Relaxed structures: P42/nmc HgI2(001) on Pm-3m CsPbF3(100)

5 cells of HgI2(001) on 4 of CsPbF3(100), with [2-10] along [010]; the film is strained by −2.5% and −2.5% in the plane and +3.2% along its normal. The learned potential PET-MAD placed the film on the substrate, for up to three pairs of terminations. DFT then relaxed up to 6 Å on each side of the interface, with the rest of the substrate held and the rest of the film rigid, and the same atoms of each slab alone.

The interface (16 Cs, 48 F, 20 Hg, 40 I and 16 Pb atoms), relaxed in r2SCAN+rVV10:
140
Lattice="9.603 0 0 0 9.603 0 0 0 56" pbc="T T F"
Pb 2.391 2.399 6.562
Pb 7.192 2.399 6.562
Pb 2.391 7.2 6.562
Pb 7.192 7.2 6.562
F 2.389 0.002 6.971
F 7.191 0.002 6.971
F 4.801 2.4 6.971
F 9.602 2.4 6.971
F 2.389 4.804 6.971
F 7.191 4.804 6.971
F 4.801 7.201 6.971
F 9.602 7.201 6.971
F 2.397 2.399 8.77
F 7.199 2.399 8.77
F 2.397 7.201 8.77
F 7.199 7.201 8.77
Cs 4.796 -0.001 8.91
Cs 9.597 -0.001 8.91
Cs 4.796 4.801 8.91
Cs 9.597 4.801 8.91
F 2.401 0 11.26
F 7.202 0 11.26
F 0 2.401 11.26
Pb 2.401 2.401 11.26
F 4.801 2.401 11.26
Pb 7.202 2.401 11.26
F 2.401 4.801 11.26
F 7.202 4.801 11.26
F 0 7.202 11.26
Pb 2.401 7.202 11.26
F 4.801 7.202 11.26
Pb 7.202 7.202 11.26
Cs 0 0 13.661
Cs 4.801 0 13.661
F 2.401 2.401 13.661
F 7.202 2.401 13.661
Cs 0 4.801 13.661
Cs 4.801 4.801 13.661
F 2.401 7.202 13.661
F 7.202 7.202 13.661
F 2.401 0 16.061
F 7.202 0 16.061
F 0 2.401 16.061
Pb 2.401 2.401 16.061
F 4.801 2.401 16.061
Pb 7.202 2.401 16.061
F 2.401 4.801 16.061
F 7.202 4.801 16.061
F 0 7.202 16.061
Pb 2.401 7.202 16.061
F 4.801 7.202 16.061
Pb 7.202 7.202 16.061
Cs 0 0 18.462
Cs 4.801 0 18.462
F 2.401 2.401 18.462
F 7.202 2.401 18.462
Cs 0 4.801 18.462
Cs 4.801 4.801 18.462
F 2.401 7.202 18.462
F 7.202 7.202 18.462
F 0.084 6.966 20.704
F 4.806 2.129 20.823
F 4.901 7.701 20.828
F 7.486 9.481 20.756
F 2.048 9.565 20.77
Pb 2.382 2.411 20.941
Pb 7.198 2.379 20.925
Pb 2.452 7.228 20.912
Pb 7.207 7.162 20.901
F 6.667 4.67 21.015
F 9.598 2.962 21.204
F 2.749 4.76 21.193
Cs 9.557 0.09 22.947
Cs 4.808 9.579 23.049
Cs 0.06 5.228 23.14
F 2.739 2.165 23.238
F 2.016 7.497 23.211
F 6.839 2.183 23.256
Cs 4.809 4.321 23.28
F 7.508 7.436 23.262
I 6.257 7.172 26.332
I 8.191 3.188 26.444
I 2.403 5.253 26.517
I 4.245 1.494 26.561
I 0.585 8.931 26.605
Hg 6.253 2.529 28.326
Hg 0.451 4.373 28.278
Hg 4.43 6.441 28.256
Hg 8.114 8.246 28.294
Hg 2.413 0.59 28.437
I 6.936 0.408 30.093
I 5.038 4.31 30.077
I 8.838 6.148 30.073
I 3.149 8.06 30.142
I 1.167 2.367 30.167
I 4.09 1.366 32.935
I 7.931 3.287 32.935
I 2.17 5.207 32.935
I 6.011 7.128 32.935
I 0.249 9.049 32.935
Hg 8.892 1.366 34.761
Hg 3.13 3.287 34.761
Hg 6.971 5.207 34.761
Hg 1.21 7.128 34.761
Hg 5.051 9.049 34.761
I 6.971 0.406 36.588
I 1.21 2.326 36.588
I 5.051 4.247 36.588
I 8.892 6.168 36.588
I 3.13 8.088 36.588
I 4.09 1.366 39.42
I 7.931 3.287 39.42
I 2.17 5.207 39.42
I 6.011 7.128 39.42
I 0.249 9.049 39.42
Hg 2.17 0.406 41.247
Hg 6.011 2.326 41.247
Hg 0.249 4.247 41.247
Hg 4.09 6.168 41.247
Hg 7.931 8.088 41.247
I 6.971 0.406 43.073
I 1.21 2.326 43.073
I 5.051 4.247 43.073
I 8.892 6.168 43.073
I 3.13 8.088 43.073
I 4.096 1.369 45.822
I 7.937 3.29 45.822
I 2.175 5.21 45.822
I 6.016 7.131 45.822
I 0.255 9.051 45.822
Hg 8.901 1.371 47.645
Hg 3.139 3.291 47.645
Hg 6.98 5.212 47.645
Hg 1.218 7.132 47.645
Hg 5.059 9.053 47.645
I 6.983 0.399 49.473
I 1.221 2.32 49.473
I 5.063 4.241 49.473
I 8.904 6.161 49.473
I 3.142 8.082 49.473

The strained slab of P42/nmc HgI2(001) alone (20 Hg and 40 I atoms), relaxed in r2SCAN+rVV10:
60
Lattice="9.603 0 0 0 9.603 0 0 0 36" pbc="T T F"
I 4.263 1.381 6.54
I 8.107 3.304 6.539
I 2.342 5.217 6.539
I 6.184 7.144 6.541
I 0.421 9.062 6.541
Hg 2.349 0.569 8.37
Hg 6.193 2.493 8.367
Hg 0.431 4.409 8.373
Hg 4.268 6.332 8.368
Hg 8.111 8.251 8.372
I 6.907 0.412 10.17
I 1.145 2.329 10.179
I 4.987 4.253 10.17
I 8.828 6.17 10.176
I 3.064 8.094 10.171
I 4.067 1.375 12.923
I 7.909 3.295 12.923
I 2.147 5.216 12.923
I 5.988 7.137 12.923
I 0.226 9.057 12.923
Hg 8.869 1.375 14.75
Hg 3.107 3.295 14.75
Hg 6.948 5.216 14.75
Hg 1.187 7.137 14.75
Hg 5.028 9.057 14.75
I 6.948 0.414 16.576
I 1.187 2.335 16.576
I 5.028 4.256 16.576
I 8.869 6.176 16.576
I 3.107 8.097 16.576
I 4.067 1.375 19.409
I 7.909 3.295 19.409
I 2.147 5.216 19.409
I 5.988 7.137 19.409
I 0.226 9.057 19.409
Hg 2.147 0.414 21.235
Hg 5.988 2.335 21.235
Hg 0.226 4.256 21.235
Hg 4.067 6.176 21.235
Hg 7.909 8.097 21.235
I 6.948 0.414 23.061
I 1.187 2.335 23.061
I 5.028 4.256 23.061
I 8.869 6.176 23.061
I 3.107 8.097 23.061
I 4.073 1.378 25.81
I 7.914 3.298 25.81
I 2.152 5.219 25.81
I 5.994 7.139 25.81
I 0.232 9.06 25.81
Hg 8.878 1.379 27.633
Hg 3.116 3.3 27.633
Hg 6.957 5.22 27.633
Hg 1.195 7.141 27.633
Hg 5.037 9.062 27.633
I 6.96 0.408 29.461
I 1.198 2.329 29.461
I 5.04 4.249 29.461
I 8.881 6.17 29.461
I 3.119 8.09 29.461

The interface (16 Cs, 48 F, 20 Hg, 40 I and 16 Pb atoms), relaxed in r2SCAN+rVV10:
140
Lattice="9.603 0 0 0 9.603 0 0 0 57.6" pbc="T T F"
F 2.376 2.401 7.284
F 7.177 2.401 7.284
F 2.376 7.202 7.284
F 7.177 7.202 7.284
Cs 0.022 0.003 7.448
Cs 4.823 0.003 7.448
Cs 0.022 4.804 7.448
Cs 4.823 4.804 7.448
F 2.346 0.023 9.475
F 7.148 0.023 9.475
F 0.057 2.371 9.47
F 4.858 2.371 9.47
F 2.346 4.824 9.475
F 7.148 4.824 9.475
F 0.057 7.172 9.47
F 4.858 7.172 9.47
Pb 2.434 2.416 9.583
Pb 7.235 2.416 9.583
Pb 2.434 7.218 9.583
Pb 7.235 7.218 9.583
Cs 0 0 12.124
Cs 4.801 0 12.124
F 2.401 2.401 12.124
F 7.202 2.401 12.124
Cs 0 4.801 12.124
Cs 4.801 4.801 12.124
F 2.401 7.202 12.124
F 7.202 7.202 12.124
F 2.401 0 14.525
F 7.202 0 14.525
F 0 2.401 14.525
Pb 2.401 2.401 14.525
F 4.801 2.401 14.525
Pb 7.202 2.401 14.525
F 2.401 4.801 14.525
F 7.202 4.801 14.525
F 0 7.202 14.525
Pb 2.401 7.202 14.525
F 4.801 7.202 14.525
Pb 7.202 7.202 14.525
Cs 0 0 16.925
Cs 4.801 0 16.925
F 2.401 2.401 16.925
F 7.202 2.401 16.925
Cs 0 4.801 16.925
Cs 4.801 4.801 16.925
F 2.401 7.202 16.925
F 7.202 7.202 16.925
F 2.401 0 19.326
F 7.202 0 19.326
F 0 2.401 19.326
Pb 2.401 2.401 19.326
F 4.801 2.401 19.326
Pb 7.202 2.401 19.326
F 2.401 4.801 19.326
F 7.202 4.801 19.326
F 0 7.202 19.326
Pb 2.401 7.202 19.326
F 4.801 7.202 19.326
Pb 7.202 7.202 19.326
Cs 0.013 0.002 21.683
Cs 0.003 4.798 21.685
Cs 4.8 4.801 21.695
Cs 4.788 9.601 21.696
F 2.322 2.437 21.815
F 7.118 2.357 21.791
F 7.274 7.138 21.792
F 2.484 7.267 21.817
F 2.386 0.061 23.635
F 4.689 2.401 23.6
F 9.498 2.397 23.589
F 7.207 4.737 23.596
F 2.399 4.864 23.597
F 0.106 7.208 23.582
F 4.904 7.195 23.601
F 7.213 9.537 23.574
Pb 2.353 2.435 24.023
Pb 7.162 2.361 23.995
Pb 2.436 7.233 24.023
Pb 7.251 7.17 23.993
I 0.19 9.17 27.211
I 4.137 1.425 27.308
I 7.901 3.529 27.441
I 2.164 5.224 27.376
I 5.888 7.25 27.421
Hg 2.145 0.55 29.05
Hg 7.956 8.264 29.105
Hg 6.004 2.484 29.19
Hg 0.289 4.442 29.281
Hg 4.038 6.281 29.265
I 6.819 0.456 30.962
I 1.055 2.328 30.955
I 4.865 4.275 31.038
I 8.712 6.298 30.997
I 2.896 8.19 30.958
I 3.921 1.431 33.803
I 7.762 3.352 33.803
I 2.001 5.272 33.803
I 5.842 7.193 33.803
I 0.08 9.113 33.803
Hg 8.723 1.431 35.629
Hg 2.961 3.352 35.629
Hg 6.802 5.272 35.629
Hg 1.04 7.193 35.629
Hg 4.881 9.113 35.629
I 6.802 0.471 37.456
I 1.04 2.391 37.456
I 4.881 4.312 37.456
I 8.723 6.232 37.456
I 2.961 8.153 37.456
I 3.921 1.431 40.288
I 7.762 3.352 40.288
I 2.001 5.272 40.288
I 5.842 7.193 40.288
I 0.08 9.113 40.288
Hg 2.001 0.471 42.115
Hg 5.842 2.391 42.115
Hg 0.08 4.312 42.115
Hg 3.921 6.232 42.115
Hg 7.762 8.153 42.115
I 6.802 0.471 43.941
I 1.04 2.391 43.941
I 4.881 4.312 43.941
I 8.723 6.232 43.941
I 2.961 8.153 43.941
I 3.927 1.434 46.69
I 7.768 3.354 46.69
I 2.006 5.275 46.69
I 5.847 7.196 46.69
I 0.086 9.116 46.69
Hg 8.732 1.435 48.513
Hg 2.97 3.356 48.513
Hg 6.811 5.277 48.513
Hg 1.049 7.197 48.513
Hg 4.89 9.118 48.513
I 6.814 0.464 50.341
I 1.052 2.385 50.341
I 4.893 4.305 50.341
I 8.735 6.226 50.341
I 2.973 8.147 50.341
